Relaxed structures: R-3m PdCoO2(01-12) on P63/mmc NiAs(10-11)

4 cells of PdCoO2(01-12) on 3 of NiAs(10-11), with [4-1-3-1] along [1-10-1]; the film is strained by −4.0% and −4.3% in the plane and +4.0% along its normal. The learned potential PET-MAD placed the film on the substrate, for up to three pairs of terminations. DFT then relaxed up to 6 Å on each side of the interface, with the rest of the substrate held and the rest of the film rigid, and the same atoms of each slab alone.

The interface (30 As, 20 Co, 30 Ni, 40 O and 20 Pd atoms), relaxed in r2SCAN+rVV10:
140
Lattice="-5.3902 -5.8887 0 5.3902 -5.8887 0 0 0 38.4" pbc="T T F"
As -0.002 -11.712 7.076
As -1.798 -5.824 7.076
As 1.795 -5.824 7.076
As -0.001 -8.717 7.468
Ni -3.595 -4.292 7.529
Ni -0.002 -4.292 7.529
Ni 3.592 -4.292 7.529
As -1.798 -2.829 7.468
As 1.796 -2.829 7.468
Ni -3.597 -6.552 8.58
Ni -0.003 -6.552 8.58
Ni 3.59 -6.552 8.58
As -3.592 -4.453 9.787
As 0.001 -4.453 9.787
As 3.595 -4.453 9.787
Ni 0.001 -8.713 9.918
Ni -1.796 -2.824 9.918
Ni 1.798 -2.824 9.918
As -1.797 -7.059 10.081
As 1.796 -7.059 10.081
As -0.001 -1.17 10.081
Ni -0.002 -10.819 11.295
Ni -1.798 -4.93 11.295
Ni 1.795 -4.93 11.295
As 0 -8.665 12.34
As -1.797 -2.776 12.34
As 1.797 -2.776 12.34
Ni -1.797 -7.056 12.56
Ni 1.797 -7.056 12.56
Ni 0 -1.167 12.56
As -3.593 -5.447 12.78
As 0 -5.447 12.78
As 3.594 -5.447 12.78
Ni -1.787 -9.18 13.862
Ni 1.797 -9.171 13.898
Ni -0.009 -3.291 13.862
As -1.796 -7.082 15.041
As 0 -1.196 15.043
As 1.797 -7.143 15.138
Ni -3.594 -5.485 15.094
Ni 0.06 -5.468 15.14
Ni 3.536 -5.468 15.141
As -0.015 -9.681 15.419
As -1.78 -3.794 15.418
As 1.797 -3.696 15.364
Ni -0.113 -7.583 16.662
Ni 3.701 -7.583 16.662
Ni -3.592 -7.516 16.688
As -3.59 -5.312 17.41
As -0.011 -5.406 17.489
As 3.612 -5.405 17.489
Ni 1.799 -3.872 17.673
Ni 0.025 -9.757 17.839
Ni -1.814 -3.868 17.838
As -1.785 -8.54 18.568
As 1.801 -8.378 18.578
Ni -1.865 -6.307 18.591
As -0.006 -2.65 18.57
Ni 0.076 -0.417 18.592
Ni 1.801 -6.016 18.774
O -4.939 -5.568 20.276
O -2.235 -5.568 20.276
O 0.502 -5.575 20.297
O 3.104 -5.575 20.297
Pd 0.456 -9.574 20.878
Co -3.587 -6.605 20.926
Co -0.894 -6.623 20.908
Co 4.5 -6.623 20.908
Pd -2.24 -3.685 20.878
Pd 0.458 -3.688 20.919
Pd 3.148 -3.688 20.92
Co 1.803 -6.646 21.009
O -2.242 -7.714 21.568
O 0.436 -7.744 21.577
O 3.17 -7.745 21.577
O 0.458 -1.825 21.568
O -3.587 -6.052 22.73
O -0.883 -6.057 22.737
O 4.489 -6.057 22.737
O 1.803 -6.069 22.779
Pd -0.894 -10.098 23.364
Co 0.449 -7.163 23.381
Co 3.158 -7.163 23.381
Co -2.238 -7.147 23.365
Pd -3.587 -4.205 23.358
Pd -0.889 -4.209 23.364
Pd 1.803 -4.205 23.369
Co 0.455 -1.259 23.365
O -0.9 -8.253 24.007
O 1.803 -8.257 24.013
O -0.883 -2.364 24.007
O 1.803 -2.356 24
O -2.239 -6.575 25.174
O 0.455 -6.577 25.177
O 3.152 -6.577 25.177
O 0.456 -0.686 25.174
Pd 0.456 -10.618 25.807
Co -3.587 -7.675 25.808
Co -0.892 -7.675 25.808
Co 1.803 -7.675 25.808
Pd -2.239 -4.729 25.807
Pd 0.457 -4.729 25.807
Pd 3.152 -4.729 25.807
Co -0.892 -1.786 25.808
O -2.239 -8.775 26.44
O 0.456 -8.775 26.44
O -2.239 -2.886 26.44
O 0.456 -2.886 26.44
O -3.587 -7.111 27.61
O -0.892 -7.111 27.61
O 1.804 -7.111 27.61
O -0.891 -1.222 27.61
Pd -3.586 -5.263 28.234
Pd -0.891 -5.263 28.234
Pd 1.804 -5.263 28.234
Pd 4.499 -5.263 28.234
Co -2.24 -8.202 28.256
Co 0.455 -8.202 28.256
Co 3.15 -8.202 28.256
Co 0.455 -2.314 28.256
O -0.891 -9.301 28.88
O 1.804 -9.301 28.88
O -0.891 -3.412 28.88
O 1.804 -3.412 28.88
O -2.24 -7.654 30.077
O 0.455 -7.654 30.077
O 3.15 -7.654 30.077
O 0.455 -1.765 30.077
Pd -4.934 -5.76 30.64
Pd -2.239 -5.76 30.64
Pd 0.456 -5.76 30.64
Pd 3.151 -5.76 30.64
Co -0.893 -8.825 30.673
Co 1.802 -8.825 30.673
Co -0.893 -2.936 30.673
Co 1.802 -2.936 30.673
O 0.455 -9.823 31.343
O -2.24 -3.934 31.343
O 0.455 -3.934 31.343
O 3.15 -3.934 31.343

The strained slab of R-3m PdCoO2(01-12) alone (20 Co, 40 O and 20 Pd atoms), relaxed in r2SCAN+rVV10:
80
Lattice="-5.3902 -5.8887 0 5.3902 -5.8887 0 0 0 25.6" pbc="T T F"
O -4.933 -5.54 7.298
O -2.238 -5.54 7.298
O 0.457 -5.54 7.298
O 3.152 -5.54 7.298
Co -3.585 -6.554 7.944
Co -0.89 -6.554 7.944
Co 1.805 -6.554 7.944
Co 4.5 -6.554 7.944
Pd 0.457 -9.597 7.964
Pd -2.238 -3.708 7.964
Pd 0.457 -3.709 7.964
Pd 3.152 -3.709 7.964
O -2.238 -7.715 8.547
O 0.457 -7.715 8.547
O 3.152 -7.715 8.547
O 0.457 -1.826 8.547
O -3.585 -6.066 9.74
O -0.89 -6.066 9.74
O 1.805 -6.066 9.739
O 4.5 -6.066 9.739
Pd -0.89 -10.107 10.369
Co -2.238 -7.165 10.356
Co 0.457 -7.165 10.356
Co 3.152 -7.165 10.356
Pd -3.585 -4.219 10.369
Pd -0.89 -4.219 10.369
Pd 1.805 -4.219 10.369
Co 0.457 -1.276 10.356
O -0.89 -8.262 10.995
O 1.805 -8.262 10.995
O -0.89 -2.373 10.995
O 1.805 -2.373 10.995
O -2.238 -6.59 12.17
O 0.457 -6.59 12.17
O 3.152 -6.59 12.17
O 0.457 -0.701 12.17
Pd 0.458 -10.631 12.8
Co -3.585 -7.688 12.801
Co -0.89 -7.688 12.801
Co 1.805 -7.688 12.801
Pd -2.237 -4.743 12.8
Pd 0.458 -4.743 12.8
Pd 3.153 -4.743 12.8
Co -0.89 -1.799 12.801
O -2.237 -8.789 13.433
O 0.458 -8.788 13.433
O -2.237 -2.9 13.433
O 0.458 -2.9 13.433
O -3.585 -7.124 14.603
O -0.89 -7.124 14.603
O 1.805 -7.124 14.603
O -0.89 -1.235 14.603
Co -2.239 -8.216 15.25
Co 0.457 -8.216 15.25
Co 3.152 -8.216 15.25
Pd -3.584 -5.277 15.227
Pd -0.889 -5.276 15.227
Pd 1.806 -5.276 15.227
Pd 4.501 -5.276 15.227
Co 0.456 -2.327 15.25
O -0.89 -9.314 15.873
O 1.805 -9.314 15.873
O -0.89 -3.425 15.873
O 1.805 -3.425 15.873
O -2.239 -7.667 17.07
O 0.456 -7.667 17.07
O 3.151 -7.667 17.07
O 0.456 -1.778 17.07
Pd -4.933 -5.773 17.633
Pd -2.238 -5.773 17.633
Pd 0.457 -5.773 17.633
Pd 3.152 -5.773 17.633
Co -0.891 -8.838 17.666
Co 1.804 -8.838 17.666
Co -0.891 -2.949 17.666
Co 1.804 -2.949 17.666
O 0.456 -9.836 18.337
O -2.239 -3.947 18.337
O 0.456 -3.947 18.337
O 3.151 -3.947 18.337

The interface (30 As, 20 Co, 30 Ni, 40 O and 20 Pd atoms), relaxed in r2SCAN+rVV10:
140
Lattice="-5.3902 -5.8887 0 5.3902 -5.8887 0 0 0 38.4" pbc="T T F"
Ni -1.796 -7.946 7.063
Ni 1.798 -7.946 7.063
Ni 0.001 -2.057 7.063
As 0.002 -11.676 7.489
As -1.795 -5.787 7.489
As 1.799 -5.787 7.489
Ni -3.591 -4.389 8.008
Ni 0.002 -4.389 8.008
Ni 3.595 -4.389 8.008
As -0.001 -8.752 8.099
As -1.797 -2.863 8.099
As 1.796 -2.863 8.099
Ni -3.598 -6.554 9.166
Ni -0.004 -6.554 9.166
Ni 3.589 -6.554 9.166
As -3.592 -4.459 10.343
As 0.001 -4.459 10.343
As 3.595 -4.459 10.343
Ni 0.003 -8.693 10.5
Ni -1.794 -2.805 10.5
Ni 1.799 -2.805 10.5
As -1.797 -7.078 10.698
As 1.797 -7.078 10.698
As 0 -1.189 10.698
Ni 0 -10.823 11.817
Ni -1.797 -4.934 11.817
Ni 1.797 -4.934 11.817
As 0 -8.665 12.918
As -1.797 -2.776 12.918
As 1.797 -2.776 12.918
Ni -1.797 -7.056 13.138
Ni 1.797 -7.056 13.138
Ni 0 -1.167 13.138
As -3.593 -5.447 13.358
As 0 -5.447 13.358
As 3.594 -5.447 13.358
Ni -1.797 -9.171 14.476
Ni 1.82 -9.18 14.482
Ni -0.023 -3.291 14.482
As -1.797 -7.054 15.606
As 1.784 -7.104 15.673
Ni -3.607 -5.486 15.678
Ni 0.012 -5.486 15.678
Ni 3.594 -5.515 15.682
As 0.012 -1.216 15.673
As -0.008 -9.754 16.006
As 1.804 -3.866 16.007
As -1.797 -3.842 16.058
Ni -3.528 -7.499 17.219
Ni -0.067 -7.499 17.219
Ni 3.592 -7.516 17.305
As 3.592 -5.341 18.058
Ni 0.034 -9.788 18.346
As -3.513 -5.384 18.279
As -0.082 -5.385 18.279
Ni 1.761 -3.9 18.346
Ni -1.797 -3.811 18.426
As -1.798 -8.232 18.757
As 1.649 -8.137 18.778
As 0.146 -2.247 18.778
O -3.228 -5.883 20.167
O -0.368 -5.883 20.168
O 2.316 -5.852 20.381
O 4.869 -5.852 20.38
Co -1.798 -6.988 20.756
Co 0.981 -6.982 20.851
Co 0.813 -1.093 20.851
Pd -0.458 -9.901 20.996
Pd -3.153 -4.014 20.963
Pd -0.443 -4.014 20.963
Pd 2.252 -4.012 20.996
Co 3.592 -6.902 21.05
O -3.155 -8.01 21.519
O -0.44 -8.01 21.52
O 2.259 -8.056 21.643
O -0.464 -2.167 21.643
O -4.489 -6.338 22.726
O -1.798 -6.327 22.679
O 0.893 -6.338 22.727
O 3.592 -6.35 22.805
Co -3.138 -7.425 23.333
Co -0.458 -7.425 23.333
Pd 0.901 -10.391 23.388
Co 2.231 -7.439 23.401
Pd -1.798 -4.509 23.384
Pd 0.893 -4.502 23.388
Pd 3.592 -4.487 23.395
Co -0.437 -1.551 23.401
O -1.798 -8.522 23.995
O 0.881 -8.533 24.011
O -1.798 -2.652 24.029
O 0.913 -2.644 24.011
O -3.144 -6.853 25.164
O -0.452 -6.853 25.164
O 2.242 -6.853 25.189
O -0.448 -0.964 25.189
Pd -0.45 -10.895 25.81
Co -1.798 -7.952 25.811
Co 0.897 -7.952 25.811
Pd -3.145 -5.006 25.81
Pd -0.45 -5.006 25.81
Pd 2.245 -5.006 25.81
Co -1.798 -2.063 25.811
Co 0.897 -2.063 25.811
O -0.45 -9.052 26.442
O 2.245 -9.052 26.442
O -0.45 -3.164 26.442
O 2.245 -3.164 26.442
O -1.798 -7.388 27.613
O 0.897 -7.388 27.613
O 3.592 -7.388 27.613
O 0.897 -1.499 27.613
Pd -4.492 -5.54 28.237
Pd -1.797 -5.54 28.237
Pd 0.898 -5.54 28.237
Pd 3.593 -5.54 28.237
Co -0.451 -8.479 28.259
Co 2.244 -8.479 28.259
Co -0.451 -2.591 28.259
Co 2.244 -2.591 28.259
O -1.798 -9.578 28.882
O 0.897 -9.578 28.882
O -1.798 -3.689 28.882
O 0.897 -3.689 28.882
O -3.147 -7.931 30.08
O -0.451 -7.931 30.08
O 2.244 -7.931 30.08
O -0.451 -2.042 30.08
Pd -3.146 -6.037 30.643
Pd -0.451 -6.037 30.643
Pd 2.244 -6.037 30.643
Pd 4.939 -6.037 30.643
Co -1.799 -9.102 30.676
Co 0.896 -9.102 30.676
Co -1.799 -3.213 30.676
Co 0.896 -3.213 30.676
O -0.452 -10.1 31.346
O -3.147 -4.211 31.346
O -0.452 -4.211 31.346
O 2.243 -4.211 31.346
